Relaxed structures: P-62m Pd2Si(11-21) on I4/mcm Nb5Si3(110)

2 cells of Pd2Si(11-21) on 3 of Nb5Si3(110), with [1-213] along [1-1-1]; the film is strained by +2.5% and −1.6% in the plane and −0.3% along its normal. The learned potential PET-MAD placed the film on the substrate, for up to three pairs of terminations. DFT then relaxed up to 6 Å on each side of the interface, with the rest of the substrate held and the rest of the film rigid, and the same atoms of each slab alone.

The interface (60 Nb, 60 Pd and 66 Si atoms), relaxed in r2SCAN+rVV10:
186
Lattice="-2.5257 7.0929 0 -12.6287 -7.0929 0 0 0 38.4" pbc="T T F"
Si -12.631 -5.832 6.945
Si -12.63 -1.258 6.946
Si -7.579 -1.258 6.946
Si -2.527 -1.258 6.946
Si -10.105 1.261 6.945
Si -5.053 1.261 6.945
Nb -11.351 -3.546 6.984
Nb -8.855 -3.547 6.987
Nb -8.825 3.547 6.984
Nb -6.33 3.546 6.987
Nb -3.773 3.547 6.984
Nb -1.278 3.546 6.987
Nb -10.103 -1.025 8.218
Nb -5.052 -1.025 8.218
Nb -12.629 1.031 8.221
Nb -7.577 1.031 8.221
Nb -2.526 1.031 8.221
Nb -2.526 6.068 8.218
Si -10.107 -3.544 9.245
Si -7.581 3.549 9.245
Si -2.529 3.549 9.245
Nb -12.63 -4.965 9.444
Nb -12.632 -2.128 9.444
Nb -7.581 -2.128 9.444
Nb -10.104 2.128 9.444
Nb -5.052 2.128 9.444
Nb -5.055 4.965 9.444
Si -13.892 -0.001 10.362
Si -11.367 -0.001 10.362
Si -8.841 -0.001 10.362
Si -6.316 -0.001 10.362
Si -3.789 -0.001 10.362
Si -1.264 -0.001 10.362
Nb -10.101 -5.018 11.417
Nb -10.104 -2.073 11.418
Nb -5.053 -2.073 11.418
Nb -7.576 2.075 11.417
Nb -2.524 2.075 11.417
Nb -2.527 5.02 11.418
Si -12.629 -3.546 11.607
Si -7.577 -3.546 11.607
Si -5.051 3.546 11.607
Nb -12.629 -6.081 12.489
Nb -12.629 -1.012 12.489
Nb -7.577 -1.012 12.489
Nb -2.526 -1.012 12.489
Nb -10.103 1.012 12.489
Nb -5.051 1.012 12.489
Nb -11.366 -3.546 13.941
Nb -8.84 -3.546 13.941
Nb -6.314 -3.546 13.941
Si -10.103 -1.213 13.941
Si -5.051 -1.213 13.941
Si -12.629 1.213 13.941
Si -7.577 1.213 13.941
Si -2.526 1.213 13.941
Nb -6.314 3.546 13.941
Nb -3.789 3.546 13.941
Nb -1.263 3.546 13.941
Si -2.526 5.88 13.941
Nb -12.633 -6.071 15.367
Nb -12.628 -1.033 15.363
Nb -7.574 -1.03 15.378
Nb -2.517 -1.024 15.376
Nb -10.093 1.015 15.373
Nb -5.052 1.021 15.379
Si -12.611 -3.553 16.283
Si -7.563 -3.558 16.309
Si -5.074 3.535 16.307
Nb -10.116 -5.014 16.49
Nb -10.096 -2.13 16.487
Nb -5.028 -2.103 16.503
Nb -7.58 2.124 16.527
Nb -2.53 2.115 16.491
Nb -2.528 5.004 16.493
Si -13.91 -0.005 17.417
Si -11.358 -0.028 17.415
Si -8.866 -0.026 17.432
Si -6.303 -0.006 17.434
Si -3.768 0.016 17.427
Si -1.257 0.023 17.433
Nb -12.648 -4.987 18.511
Nb -12.666 -2.099 18.511
Nb -7.561 -2.091 18.506
Nb -10.134 2.066 18.53
Nb -5.006 5.034 18.498
Nb -5.012 2.075 18.554
Si -10.102 -3.617 18.715
Si -2.53 3.578 18.73
Si -7.758 3.587 18.872
Nb -12.631 0.848 19.442
Nb -7.619 1.012 19.379
Nb -10.148 -1.065 19.469
Nb -4.979 -0.892 19.464
Nb -2.496 0.955 19.496
Nb -2.53 6.263 19.52
Si -11.578 -3.152 20.765
Pd -6.254 3.342 20.797
Si -3.891 4.038 20.774
Pd -9.213 -4.122 21.017
Pd -1.398 3.4 20.953
Si -10.474 0.776 21.18
Si -5.744 0.97 21.24
Pd -11.832 -5.506 21.449
Pd -2.801 -1.148 21.37
Pd -12.639 -0.963 21.479
Pd -7.851 -0.266 21.569
Pd -8.898 2.477 21.578
Pd -5.566 -1.821 21.777
Si -1.416 0.859 22.038
Pd -3.725 1.936 21.955
Pd -2.693 5.84 22.05
Si -7.746 -2.61 22.191
Pd -10.101 -1.755 22.204
Si -12.681 1.258 23.165
Si -13.77 -2.38 23.334
Si -6.408 4.893 23.392
Si -7.794 1.353 23.454
Pd -11.675 -3.628 23.646
Pd -5.416 0.197 23.573
Pd -10.146 0.717 23.626
Pd -3.983 4.24 23.728
Pd -8.909 -3.906 23.926
Pd -1.659 2.491 23.879
Pd -2.57 -0.233 23.986
Pd -12.319 -6.555 24.082
Pd -6.152 -3.285 24.088
Pd -7.927 -1.063 24.133
Pd -12.367 -0.833 24.41
Pd -6.148 2.72 24.443
Si -3.867 1.816 24.531
Si -10.157 -1.833 24.589
Si -3.794 5.795 25.717
Si -12.698 -4.831 25.775
Pd -14.145 -2.517 25.841
Si -6.32 -1.317 25.833
Si -10.165 2.251 25.771
Pd -10.101 -5.484 25.949
Pd -3.801 -1.938 25.925
Pd -7.848 1.045 25.943
Pd -11.363 -2.929 26.362
Pd -8.584 -2.402 26.404
Pd -10.354 -0.109 26.352
Pd -5.048 0.617 26.362
Pd -2.269 1.144 26.404
Pd -4.04 3.437 26.352
Si -12.587 -0.84 26.912
Pd -14.866 0.083 26.87
Si -6.272 2.707 26.912
Pd -8.552 3.63 26.87
Si -9.987 -3.962 28.041
Si -8.697 -0.406 28.047
Si -3.673 -0.416 28.041
Si -2.382 3.14 28.047
Pd -10.206 1.875 28.313
Pd -3.891 5.421 28.313
Pd -12.468 -4.558 28.362
Pd -6.154 -1.011 28.362
Pd -13.727 -2.041 28.675
Pd -12.736 0.804 28.687
Pd -7.412 1.505 28.675
Pd -6.422 4.35 28.687
Pd -10.944 -1.41 28.762
Pd -4.629 2.137 28.762
Pd -8.392 -2.57 29.116
Pd -2.078 0.976 29.116
Si -14.976 0.062 29.341
Si -8.662 3.609 29.341
Pd -10.266 -4.185 30.512
Pd -3.952 -0.638 30.512
Pd -8.764 -0.108 30.529
Pd -2.45 3.438 30.529
Si -12.587 -3.003 30.593
Si -6.273 0.544 30.593
Si -11.262 0.569 30.59
Si -4.947 4.115 30.59
Pd -13.418 -0.604 31.023
Pd -7.104 2.943 31.023
Pd -12.793 -5.357 31.089
Pd -6.478 -1.811 31.089
Pd -10.003 2.535 31.068
Pd -3.689 6.081 31.068
Si -8.723 -2.507 31.505
Pd -10.891 -1.633 31.531
Si -2.408 1.04 31.505
Pd -4.577 1.914 31.531

The strained slab of P-62m Pd2Si(11-21) alone (60 Pd and 30 Si atoms), relaxed in r2SCAN+rVV10:
90
Lattice="-2.5257 7.0929 0 -12.6287 -7.0929 0 0 0 24" pbc="T T F"
Pd -9.604 -4.341 6.899
Si -11.999 -3.074 6.891
Pd -3.29 -0.794 6.899
Pd -8.009 -0.011 6.942
Si -5.684 0.472 6.891
Si -10.826 0.646 6.896
Pd -1.695 3.536 6.942
Si -4.512 4.193 6.896
Pd -12.115 -5.44 7.164
Pd -5.801 -1.894 7.164
Pd -12.877 -0.705 7.171
Pd -6.562 2.841 7.171
Pd -9.359 2.471 7.298
Pd -3.044 6.018 7.298
Si -8.02 -2.538 7.416
Si -1.705 1.008 7.416
Pd -10.264 -1.633 7.63
Pd -3.95 1.913 7.63
Si -12.727 1.27 8.771
Si -6.413 4.817 8.771
Si -14.134 -2.123 8.874
Si -7.819 1.423 8.874
Pd -11.56 -3.678 9.254
Pd -5.246 -0.132 9.254
Pd -10.144 0.677 9.291
Pd -3.829 4.223 9.291
Pd -8.792 -3.855 9.514
Pd -7.903 -1.068 9.493
Pd -2.478 -0.309 9.514
Pd -1.588 2.478 9.493
Pd -12.327 -6.745 9.636
Pd -6.013 -3.198 9.636
Pd -12.36 -0.925 9.954
Pd -6.045 2.622 9.954
Si -10.107 -1.818 10.094
Si -3.793 1.729 10.094
Si -12.678 -4.857 11.324
Si -6.363 -1.311 11.324
Si -10.154 2.237 11.335
Si -3.839 5.783 11.335
Pd -10.137 -5.515 11.413
Pd -14.161 -2.508 11.398
Pd -3.823 -1.968 11.413
Pd -7.846 1.038 11.398
Pd -11.36 -2.937 11.9
Pd -8.581 -2.41 11.943
Pd -10.351 -0.117 11.89
Pd -5.045 0.61 11.9
Pd -2.266 1.137 11.943
Pd -4.037 3.43 11.89
Si -12.584 -0.848 12.45
Pd -14.863 0.076 12.408
Si -6.269 2.699 12.45
Pd -8.549 3.622 12.408
Si -9.984 -3.97 13.579
Si -8.693 -0.414 13.585
Si -3.67 -0.423 13.579
Si -2.379 3.133 13.585
Pd -12.465 -4.566 13.901
Pd -6.151 -1.019 13.901
Pd -10.203 1.867 13.851
Pd -3.888 5.413 13.851
Pd -13.724 -2.049 14.213
Pd -12.733 0.796 14.225
Pd -7.409 1.497 14.213
Pd -6.419 4.343 14.225
Pd -10.941 -1.417 14.3
Pd -4.626 2.129 14.3
Pd -8.389 -2.578 14.654
Pd -2.075 0.969 14.654
Si -14.973 0.055 14.879
Si -8.659 3.601 14.879
Pd -10.263 -4.192 16.05
Si -12.584 -3.01 16.131
Pd -3.949 -0.646 16.05
Pd -8.761 -0.116 16.067
Si -6.27 0.536 16.131
Si -11.259 0.561 16.128
Pd -2.447 3.431 16.067
Si -4.944 4.108 16.128
Pd -12.79 -5.365 16.627
Pd -6.475 -1.819 16.627
Pd -13.415 -0.611 16.561
Pd -10 2.527 16.606
Pd -7.101 2.935 16.561
Pd -3.686 6.074 16.606
Si -8.72 -2.514 17.043
Si -2.405 1.032 17.043
Pd -10.888 -1.64 17.069
Pd -4.574 1.906 17.069

The interface (60 Nb, 60 Pd and 66 Si atoms), relaxed in r2SCAN+rVV10:
186
Lattice="-2.5257 7.0929 0 -12.6287 -7.0929 0 0 0 38.4" pbc="T T F"
Nb -12.632 -6.249 6.862
Nb -12.631 -0.853 6.864
Nb -7.579 -0.853 6.864
Nb -2.528 -0.853 6.864
Nb -10.106 0.844 6.862
Nb -5.054 0.844 6.862
Si -12.627 -3.546 7.432
Si -7.575 -3.546 7.432
Si -5.049 3.547 7.432
Nb -10.102 -5.037 7.888
Nb -10.105 -2.058 7.892
Nb -5.053 -2.058 7.892
Nb -7.576 2.056 7.888
Nb -2.525 2.056 7.888
Nb -2.528 5.035 7.892
Si -13.892 0 8.911
Si -11.366 0 8.912
Si -8.84 0 8.911
Si -6.314 0 8.912
Si -3.789 0 8.911
Si -1.263 0 8.912
Nb -12.626 -4.978 9.804
Nb -12.628 -2.113 9.806
Nb -7.576 -2.113 9.806
Nb -10.1 2.115 9.804
Nb -5.048 2.115 9.804
Nb -5.05 4.98 9.806
Si -10.102 -3.548 10.065
Si -7.577 3.544 10.065
Si -2.525 3.544 10.065
Nb -10.101 -1.028 10.96
Nb -5.049 -1.028 10.96
Nb -12.627 1.027 10.96
Nb -7.575 1.027 10.96
Nb -2.524 1.027 10.96
Nb -2.523 6.065 10.96
Si -12.629 -5.88 12.374
Nb -11.366 -3.546 12.374
Nb -8.84 -3.546 12.374
Nb -6.314 -3.546 12.374
Si -12.629 -1.213 12.374
Si -7.577 -1.213 12.374
Si -2.526 -1.213 12.374
Si -10.103 1.213 12.374
Si -5.051 1.213 12.374
Nb -6.314 3.546 12.374
Nb -3.789 3.546 12.374
Nb -1.263 3.546 12.374
Nb -10.103 -1.012 13.826
Nb -5.051 -1.012 13.826
Nb -12.629 1.012 13.826
Nb -7.577 1.012 13.826
Nb -2.526 1.012 13.826
Nb -2.526 6.081 13.826
Si -10.101 -3.54 14.677
Si -2.523 3.545 14.687
Si -7.578 3.558 14.705
Nb -12.64 -5.017 14.884
Nb -12.624 -2.086 14.894
Nb -7.566 -2.08 14.902
Nb -10.102 2.085 14.909
Nb -5.067 2.089 14.89
Nb -5.051 5.01 14.907
Si -13.894 -0.011 15.943
Si -11.359 -0.006 15.949
Si -3.803 0.002 15.941
Si -1.258 -0.003 15.939
Si -8.837 0 15.958
Si -6.324 0.005 15.96
Nb -10.115 -4.978 16.827
Nb -10.102 -2.134 16.867
Nb -5.041 -2.091 16.935
Nb -7.577 2.134 16.889
Nb -2.55 2.099 16.862
Nb -2.527 4.955 16.877
Si -12.638 -3.556 17.063
Si -7.565 -3.528 17.102
Si -5.04 3.547 17.097
Nb -12.626 -6.05 18.051
Nb -12.63 -1.069 18.075
Nb -7.587 -1.01 18.1
Nb -2.522 -1.042 18.05
Nb -10.088 1.046 18.103
Nb -5.054 1.071 18.077
Nb -11.384 -3.642 19.338
Si -12.452 1.241 19.255
Si -2.547 1.195 19.342
Nb -1.301 3.512 19.341
Si -2.562 5.89 19.333
Nb -8.826 -3.54 19.376
Nb -6.319 -3.436 19.413
Si -10.139 -1.235 19.355
Si -7.67 1.282 19.38
Nb -3.81 3.52 19.436
Nb -6.331 3.628 19.374
Si -5.085 -1.083 19.482
Si -12.723 -1.616 20.918
Si -2.654 -1.453 20.863
Pd -13.956 0.493 20.852
Pd -4.21 0.799 21.092
Pd -6.853 -0.051 21.238
Pd -9.401 1.521 21.217
Pd -10.449 -2.341 21.541
Pd -1.45 0.546 21.523
Si -9.89 -4.749 21.592
Si -7.186 2.476 21.558
Pd -2.505 5.097 21.573
Pd -4.939 -2.124 21.73
Pd -12.766 -3.935 21.788
Pd -7.717 -2.877 21.821
Si -2.58 2.666 22.03
Pd -4.978 3.515 22.07
Si -8.891 -0.739 22.241
Pd -11.54 0.146 22.254
Si -5.109 -0.34 23.379
Si -8.968 3.18 23.485
Si -2.73 6.685 23.491
Pd -2.592 -1.083 23.572
Si -11.446 -3.875 23.722
Pd -12.904 -1.82 23.725
Pd -6.554 1.71 23.725
Pd -8.88 -4.529 23.788
Pd -3.77 1.523 23.925
Pd -9.194 0.838 24.025
Pd -7.248 -1.242 24.082
Pd -1.046 1.958 24.098
Pd -2.851 4.255 24.098
Pd -10.044 -1.977 24.161
Pd -11.09 -6.157 24.454
Pd -4.783 -2.587 24.516
Si -11.381 0.027 24.637
Si -5.059 3.562 24.589
Si -2.478 0.518 25.749
Si -13.874 -3.036 25.852
Si -8.777 -3.019 25.881
Si -7.574 0.537 25.869
Pd -4.974 -0.1 25.97
Pd -9.024 2.842 25.99
Pd -2.697 6.379 25.988
Pd -11.249 -3.666 26.113
Pd -12.554 -1.095 26.427
Pd -11.545 1.725 26.417
Pd -6.239 2.451 26.427
Pd -5.231 5.271 26.417
Pd -9.775 -0.568 26.469
Pd -3.46 2.978 26.469
Pd -7.217 -1.629 26.935
Pd -0.903 1.917 26.935
Si -11.252 -6.099 26.977
Si -4.938 -2.552 26.977
Si -11.178 -2.128 28.106
Si -9.887 1.428 28.112
Si -4.864 1.418 28.106
Si -3.573 4.974 28.112
Pd -8.871 -3.384 28.378
Pd -13.659 -2.724 28.427
Pd -2.557 0.162 28.378
Pd -7.345 0.822 28.427
Pd -14.918 -0.208 28.74
Pd -8.603 3.339 28.74
Pd -11.402 -4.455 28.752
Pd -5.087 -0.909 28.752
Pd -12.135 0.424 28.827
Pd -5.82 3.97 28.827
Pd -9.583 -0.736 29.181
Pd -3.269 2.81 29.181
Si -7.327 -1.65 29.406
Si -1.012 1.896 29.406
Pd -11.457 -2.351 30.577
Pd -5.143 1.196 30.577
Pd -9.955 1.726 30.594
Pd -3.641 5.272 30.594
Si -9.927 -4.69 30.654
Si -13.778 -1.169 30.658
Si -3.612 -1.144 30.654
Si -7.464 2.378 30.658
Pd -12.083 -5.863 31.088
Pd -8.668 -2.724 31.133
Pd -5.769 -2.316 31.088
Pd -2.354 0.823 31.133
Pd -7.669 0.023 31.154
Pd -1.355 3.569 31.154
Si -9.914 -0.673 31.57
Pd -12.082 0.201 31.596
Si -3.599 2.874 31.57
Pd -5.768 3.748 31.596

The interface (60 Nb, 60 Pd and 66 Si atoms), relaxed in r2SCAN+rVV10:
186
Lattice="-2.5257 7.0929 0 -12.6287 -7.0929 0 0 0 38.4" pbc="T T F"
Nb -12.627 -4.934 6.894
Si -10.101 -3.548 6.862
Nb -12.629 -2.158 6.899
Nb -7.577 -2.158 6.899
Nb -10.101 2.159 6.894
Nb -5.049 2.159 6.894
Si -7.575 3.545 6.862
Si -2.523 3.545 6.862
Nb -5.051 4.935 6.899
Nb -10.099 -1.033 7.899
Nb -5.048 -1.033 7.899
Nb -12.627 1.034 7.9
Nb -7.575 1.034 7.9
Nb -2.524 1.034 7.9
Nb -2.522 6.06 7.899
Si -12.631 -5.868 9.293
Nb -11.364 -3.547 9.278
Nb -8.846 -3.547 9.279
Si -12.635 -1.226 9.292
Si -7.583 -1.226 9.292
Si -2.532 -1.226 9.292
Si -10.105 1.225 9.293
Si -5.053 1.225 9.293
Nb -8.838 3.546 9.278
Nb -6.32 3.546 9.279
Nb -3.787 3.546 9.278
Nb -1.269 3.546 9.279
Nb -10.105 -1.006 10.722
Nb -5.053 -1.006 10.722
Nb -12.63 1.008 10.721
Nb -7.578 1.008 10.721
Nb -2.527 1.008 10.721
Nb -2.527 6.087 10.722
Si -10.106 -3.546 11.612
Si -7.58 3.547 11.612
Si -2.528 3.547 11.612
Nb -12.629 -4.998 11.813
Nb -12.629 -2.095 11.813
Nb -7.577 -2.095 11.813
Nb -10.103 2.095 11.813
Nb -5.051 2.095 11.813
Nb -5.051 4.998 11.813
Si -13.892 0 12.825
Si -11.366 0 12.825
Si -8.84 0 12.825
Si -6.314 0 12.825
Si -3.789 0 12.825
Si -1.263 0 12.825
Nb -10.103 -4.998 13.837
Nb -10.103 -2.095 13.837
Nb -5.051 -2.095 13.837
Nb -7.577 2.095 13.837
Nb -2.526 2.095 13.837
Nb -2.526 4.998 13.837
Si -12.629 -3.546 14.037
Si -7.577 -3.546 14.037
Si -5.051 3.546 14.037
Nb -12.62 -6.085 14.926
Nb -12.636 -1 14.926
Nb -7.581 -1.005 14.924
Nb -2.533 -1.013 14.908
Nb -10.107 1.013 14.93
Nb -5.043 1.007 14.921
Si -5.054 -1.229 16.342
Nb -13.879 -3.556 16.386
Nb -11.36 -3.528 16.38
Nb -8.825 -3.521 16.403
Si -10.091 -1.192 16.359
Si -7.576 1.224 16.379
Si -2.518 1.228 16.384
Si -12.626 1.263 16.408
Nb -8.845 3.54 16.404
Nb -6.31 3.53 16.363
Nb -3.789 3.53 16.355
Si -2.524 5.865 16.365
Nb -12.634 -0.983 17.73
Nb -7.548 -0.995 17.744
Nb -2.513 -1.025 17.731
Nb -12.616 -6.058 17.812
Nb -10.095 1.048 17.81
Nb -5.018 0.999 17.794
Si -5.034 3.602 18.724
Si -7.62 -3.502 18.838
Si -12.624 -3.433 18.756
Nb -4.991 -2.147 18.817
Nb -10.068 -2.043 18.848
Nb -2.482 4.893 18.849
Nb -7.501 2.075 18.909
Nb -10.184 -4.954 19.014
Nb -2.559 2.076 18.96
Si -1.276 -0.238 19.763
Si -11.366 0.059 19.802
Si -13.877 -0.174 19.865
Si -6.289 -0.229 19.886
Si -3.72 -0.179 19.882
Si -8.768 0.018 19.863
Si -12.752 -5.306 20.393
Si -5.101 1.783 20.401
Si -11.262 -2.942 21.033
Si -6.331 -2.842 20.986
Pd -8.711 -3.492 21.171
Pd -13.647 -3.423 21.336
Pd -6.555 3.374 21.358
Pd -2.21 0.879 21.629
Pd -9.003 1.912 21.581
Pd -3.729 3.209 21.589
Pd -10.037 -0.934 21.662
Pd -12.693 -0.838 21.75
Pd -2.795 5.849 21.673
Pd -4.727 -1.097 21.885
Pd -7.402 -0.36 21.943
Pd -11.068 -5.042 22.078
Si -11.28 1.276 22.19
Si -5.011 5.152 22.281
Pd -5.127 1.305 23.392
Si -7.531 1.95 23.44
Pd -6.474 -2.845 23.474
Si -8.791 -1.713 23.563
Si -13.976 -1.534 23.642
Si -2.809 2.136 23.625
Pd -11.233 -2.369 23.722
Pd -12.815 -6.512 23.81
Pd -8.961 -4.071 23.997
Pd -2.817 -0.328 24.075
Pd -9.742 0.75 24.072
Pd -6.238 3.89 24.083
Pd -3.497 4.53 24.139
Pd -12.518 0.333 24.169
Pd -13.556 -3.759 24.483
Si -4.994 -1.123 24.495
Si -11.281 -4.707 24.579
Pd -7.189 -0.208 24.617
Si -11.186 -0.693 25.837
Si -9.93 2.858 25.823
Si -1.172 -0.623 25.876
Si -4.934 2.896 25.852
Pd -8.88 -1.974 26.003
Pd -2.576 1.657 26.027
Pd -7.428 2.248 26.02
Pd -13.688 -1.321 26.086
Pd -12.425 -5.832 26.429
Pd -11.416 -3.012 26.418
Pd -6.11 -2.285 26.429
Pd -5.102 0.535 26.418
Pd -9.646 -5.305 26.471
Pd -3.331 -1.758 26.471
Pd -9.614 0.727 26.936
Pd -3.3 4.274 26.936
Si -13.649 -3.742 26.978
Si -7.335 -0.196 26.978
Si -9.759 -3.309 28.113
Si -13.575 0.228 28.108
Si -3.444 0.238 28.113
Si -7.261 3.775 28.108
Pd -7.216 -3.914 28.429
Pd -11.268 -1.028 28.379
Pd -0.902 -0.368 28.429
Pd -4.953 2.518 28.379
Pd -8.475 -1.398 28.742
Pd -2.16 2.149 28.742
Pd -12.006 -4.312 28.829
Pd -13.799 -2.099 28.753
Pd -5.691 -0.766 28.829
Pd -7.484 1.448 28.753
Pd -11.98 1.62 29.183
Pd -5.665 5.166 29.183
Si -9.724 0.706 29.407
Si -3.409 4.253 29.407
Pd -9.826 -3.011 30.596
Pd -13.854 0.006 30.578
Pd -3.512 0.536 30.596
Pd -7.54 3.552 30.578
Si -7.335 -2.359 30.659
Si -12.324 -2.334 30.656
Si -6.009 1.213 30.656
Si -1.021 1.188 30.659
Pd -11.065 -0.367 31.134
Pd -8.166 0.04 31.09
Pd -4.751 3.179 31.134
Pd -1.851 3.586 31.09
Pd -10.066 2.379 31.155
Pd -3.752 5.926 31.155
Si -9.785 -5.409 31.572
Pd -11.953 -4.535 31.598
Si -3.47 -1.863 31.572
Pd -5.639 -0.989 31.598
